Relaxed point defects in TeSeY12O12N8C4 (P2/m)

Each is one defect in a periodic cell, named by the atoms that it adds and removes. Nearby atoms may have rearranged, and its site needn't be the most stable one. Unless it was free, the lattice is the bulk crystal's, which may come from another functional.

One interstitial H atom (C16HN32O48Se4Te4Y48, charge +1), relaxed in r2SCAN:
153
Lattice="6.516 -7.5222 0.002 6.516 7.5222 0.002 0.007 0 23.3435" pbc="T T T"
Te 6.522 -7.456 0.003
Te 6.521 -3.791 0.003
Se 3.233 -1.887 0.001
Se 9.81 -1.886 0.006
Te 6.523 0.024 0.003
Se 3.265 1.88 0.002
Se 9.78 1.879 0.004
Te 6.522 3.695 0.004
H 6.523 5.642 0.002
Y 8.712 -3.767 2.123
Y 2.208 -0.001 2.138
Y 8.714 0 2.123
Y 8.722 3.756 2.141
Y 5.4 -5.631 2.208
Y 5.42 -1.883 2.169
Y 5.401 1.864 2.208
Y 5.392 5.639 2.215
O 7.607 -5.653 2.717
O 4.344 -3.756 2.741
O 7.617 -1.882 2.709
O 4.345 -0.011 2.74
O 10.863 0 2.741
O 7.607 1.882 2.717
O 4.346 3.755 2.74
O 7.591 5.64 2.689
O 5.425 -5.641 4.448
O 8.694 -3.768 4.419
O 5.435 -1.882 4.434
O 2.18 -0.012 4.42
O 8.697 0.001 4.42
O 5.425 1.871 4.448
O 8.693 3.767 4.422
O 5.422 5.64 4.443
Y 7.611 -5.646 5.022
Y 7.612 -1.883 5.015
Y 7.611 1.878 5.022
Y 7.606 5.639 5.021
Y 4.344 -3.755 5.053
Y 4.343 -0.012 5.053
Y 10.851 0.002 5.057
Y 4.335 3.753 5.055
N 6.522 -3.761 6.399
N 3.255 -1.886 6.402
N 9.769 -1.886 6.403
N 0.01 -0.005 6.397
N 6.529 -0.005 6.4
N 3.249 1.875 6.401
N 9.766 1.883 6.403
N 6.518 3.76 6.398
C 6.527 -3.762 7.632
C 3.259 -1.885 7.635
C 9.774 -1.885 7.636
C 0.01 -0.004 7.629
C 6.527 -0.004 7.632
C 3.257 1.876 7.635
C 9.773 1.881 7.637
C 6.526 3.76 7.631
N 6.531 -3.764 8.861
N 3.265 -1.884 8.863
N 9.781 -1.884 8.864
N 0.009 -0.002 8.858
N 6.524 -0.002 8.861
N 3.266 1.878 8.862
N 9.781 1.88 8.864
N 6.531 3.759 8.86
Y 5.44 -5.644 10.248
Y 5.44 -1.883 10.248
Y 5.44 1.877 10.248
Y 5.44 5.64 10.248
Y 8.695 -3.764 10.252
Y 2.18 -0.002 10.251
Y 8.696 -0.002 10.252
Y 8.696 3.758 10.253
O 7.611 -5.646 10.836
O 4.353 -3.764 10.832
O 7.611 -1.881 10.836
O 4.352 -0.003 10.831
O 10.868 -0.003 10.832
O 7.611 1.876 10.836
O 4.353 3.759 10.831
O 7.611 5.641 10.836
O 5.438 -5.646 12.514
O 8.695 -3.763 12.518
O 5.438 -1.882 12.514
O 2.181 -0.002 12.518
O 8.698 -0.003 12.519
O 5.438 1.876 12.514
O 8.695 3.759 12.519
O 5.439 5.64 12.514
Y 7.609 -5.644 13.102
Y 4.353 -3.764 13.098
Y 7.609 -1.883 13.102
Y 4.354 -0.003 13.098
Y 10.87 -0.002 13.099
Y 7.609 1.877 13.102
Y 4.353 3.758 13.097
Y 7.609 5.64 13.102
N 6.518 -3.764 14.489
N 3.268 -1.885 14.486
N 9.784 -1.885 14.487
N 0.01 -0.002 14.488
N 6.525 -0.002 14.489
N 3.267 1.88 14.486
N 9.783 1.879 14.487
N 6.517 3.757 14.49
C 6.525 -3.762 15.718
C 3.276 -1.884 15.714
C 9.792 -1.885 15.714
C 0.01 -0.004 15.717
C 6.524 -0.004 15.718
C 3.278 1.882 15.713
C 9.794 1.876 15.715
C 6.525 3.759 15.719
N 3.283 -1.884 16.947
N 9.797 -1.885 16.948
N 0.011 -0.005 16.949
N 3.286 1.883 16.947
N 9.802 1.874 16.948
N 6.533 -3.76 16.951
N 6.523 -0.004 16.951
N 6.534 3.761 16.952
Y 5.441 -5.646 18.328
Y 8.708 -3.754 18.297
Y 5.439 -1.883 18.335
Y 2.202 0.002 18.294
Y 8.709 -0.012 18.297
Y 5.441 1.879 18.328
Y 8.716 3.754 18.295
Y 5.446 5.639 18.329
O 7.626 -5.641 18.901
O 4.357 -3.768 18.929
O 7.617 -1.881 18.916
O 4.356 0.001 18.93
O 10.873 -0.012 18.929
O 7.627 1.871 18.902
O 4.358 3.767 18.928
O 7.63 5.641 18.907
O 5.445 -5.653 20.632
O 8.706 -3.756 20.609
O 5.435 -1.882 20.641
O 2.19 0 20.609
O 8.707 -0.011 20.61
O 5.444 1.883 20.633
O 8.705 3.756 20.609
O 5.46 5.64 20.661
Y 7.651 -5.63 21.142
Y 7.651 1.864 21.142
Y 7.66 5.64 21.135
Y 4.339 -3.767 21.225
Y 7.631 -1.883 21.181
Y 4.338 0 21.227
Y 10.843 -0.001 21.211
Y 4.329 3.757 21.209

One interstitial H atom (C16HN32O48Se4Te4Y48, charge -1), relaxed in r2SCAN:
153
Lattice="6.516 -7.5222 0.002 6.516 7.5222 0.002 0.007 0 23.3435" pbc="T T T"
Te 6.531 -3.767 0.002
Se 3.257 -1.88 0.031
Se 9.773 -1.879 0.035
Te 0.017 0.007 -0.001
Te 6.483 0.019 0.013
Se 9.789 1.882 0.031
Te 6.484 3.746 0.013
Se 3.256 1.882 0.083
Y 5.414 -5.641 2.144
Y 8.713 -3.757 2.109
Y 5.41 -1.885 2.141
Y 2.198 -0.002 2.107
Y 8.708 -0.002 2.095
Y 8.707 3.765 2.095
Y 5.41 5.649 2.141
Y 5.409 1.881 2.162
O 7.61 -5.643 2.726
O 4.339 -3.764 2.733
O 7.608 -1.876 2.723
O 4.344 -0.006 2.744
O 10.854 0.005 2.734
O 7.615 1.88 2.723
O 4.344 3.769 2.745
O 7.608 5.642 2.723
O 5.428 -5.643 4.437
O 8.692 -3.759 4.43
O 5.428 -1.882 4.437
O 2.178 0 4.43
O 8.694 0 4.427
O 5.43 1.88 4.444
O 8.692 3.763 4.424
O 5.428 5.649 4.438
Y 7.607 -5.641 4.995
Y 4.341 -3.761 5.012
Y 7.607 -1.879 4.993
Y 4.341 -0.003 5.018
Y 10.856 0.002 5.014
Y 7.612 1.882 4.992
Y 4.342 3.766 5.018
Y 7.607 5.642 4.993
N 6.513 -3.762 6.404
N 3.258 -1.884 6.406
N 9.773 -1.881 6.409
N 0.006 0.002 6.403
N 6.523 -0.002 6.404
N 3.256 1.884 6.407
N 9.771 1.884 6.406
N 6.516 3.766 6.403
C 6.52 -3.763 7.634
C 3.259 -1.884 7.636
C 9.775 -1.882 7.638
C 0.005 0.001 7.632
C 6.521 -0.002 7.633
C 3.258 1.882 7.636
C 9.774 1.882 7.636
C 6.521 3.763 7.633
N 6.526 -3.763 8.866
N 3.261 -1.885 8.868
N 9.777 -1.884 8.87
N 0.003 -0.002 8.865
N 6.517 -0.002 8.865
N 3.261 1.88 8.868
N 9.778 1.88 8.867
N 6.525 3.759 8.865
Y 5.437 -5.644 10.247
Y 5.435 -1.881 10.247
Y 2.175 -0.002 10.249
Y 8.692 -0.002 10.249
Y 5.434 1.878 10.246
Y 8.693 3.759 10.249
Y 5.435 5.64 10.247
Y 8.691 -3.763 10.251
O 7.608 -5.646 10.839
O 4.351 -3.763 10.834
O 7.606 -1.881 10.838
O 4.346 -0.002 10.834
O 10.864 -0.002 10.834
O 7.606 1.877 10.835
O 4.349 3.759 10.835
O 7.606 5.641 10.838
O 5.435 -5.645 12.51
O 8.691 -3.764 12.514
O 5.434 -1.881 12.51
O 2.177 -0.002 12.514
O 8.694 -0.002 12.512
O 5.431 1.877 12.508
O 8.692 3.759 12.511
O 5.434 5.642 12.51
Y 7.606 -5.644 13.114
Y 4.349 -3.763 13.105
Y 7.605 -1.882 13.11
Y 4.348 -0.001 13.109
Y 10.866 -0.002 13.106
Y 7.604 1.878 13.106
Y 4.348 3.759 13.108
Y 7.605 5.639 13.11
N 6.514 -3.762 14.483
N 3.263 -1.886 14.477
N 9.779 -1.883 14.478
N 6.523 -0.001 14.474
N 3.264 1.88 14.484
N 9.778 1.88 14.468
N 6.517 3.758 14.473
N 6.521 7.519 14.481
C 6.523 -3.759 15.717
C 3.261 -1.883 15.71
C 9.777 -1.885 15.711
C 6.515 0.013 15.708
C 3.258 1.881 15.719
C 9.794 1.88 15.701
C 6.515 3.745 15.707
C 6.522 7.518 15.715
N 6.531 -3.756 16.944
N 3.258 -1.882 16.938
N 9.774 -1.886 16.939
N 6.508 0.024 16.934
N 3.251 1.883 16.946
N 9.809 1.881 16.928
N 6.514 3.733 16.934
N 6.524 7.517 16.943
Y 8.708 0.005 18.327
Y 8.707 3.755 18.326
Y 5.432 -5.643 18.369
Y 8.687 -3.757 18.363
Y 5.425 -1.869 18.356
Y 2.171 -0.006 18.361
Y 5.434 1.88 18.381
Y 5.424 5.629 18.355
O 7.593 -5.645 18.907
O 4.357 -3.757 18.92
O 7.588 -1.834 18.893
O 4.341 -0.004 18.908
O 10.871 -0.005 18.92
O 7.656 1.878 18.894
O 4.343 3.763 18.908
O 7.585 5.596 18.892
H 3.258 1.877 20.451
O 5.43 -5.644 20.638
O 8.608 -3.619 20.627
O 5.397 -1.849 20.631
O 2.095 -0.146 20.625
O 8.732 0.005 20.625
O 5.597 1.881 20.636
O 8.73 3.756 20.624
O 5.395 5.612 20.63
Y 7.743 -5.643 21.169
Y 4.357 -3.744 21.234
Y 7.578 -1.816 21.198
Y 10.873 -0.017 21.235
Y 4.258 0.11 21.201
Y 7.693 1.881 21.209
Y 4.257 3.65 21.2
Y 7.577 5.577 21.197
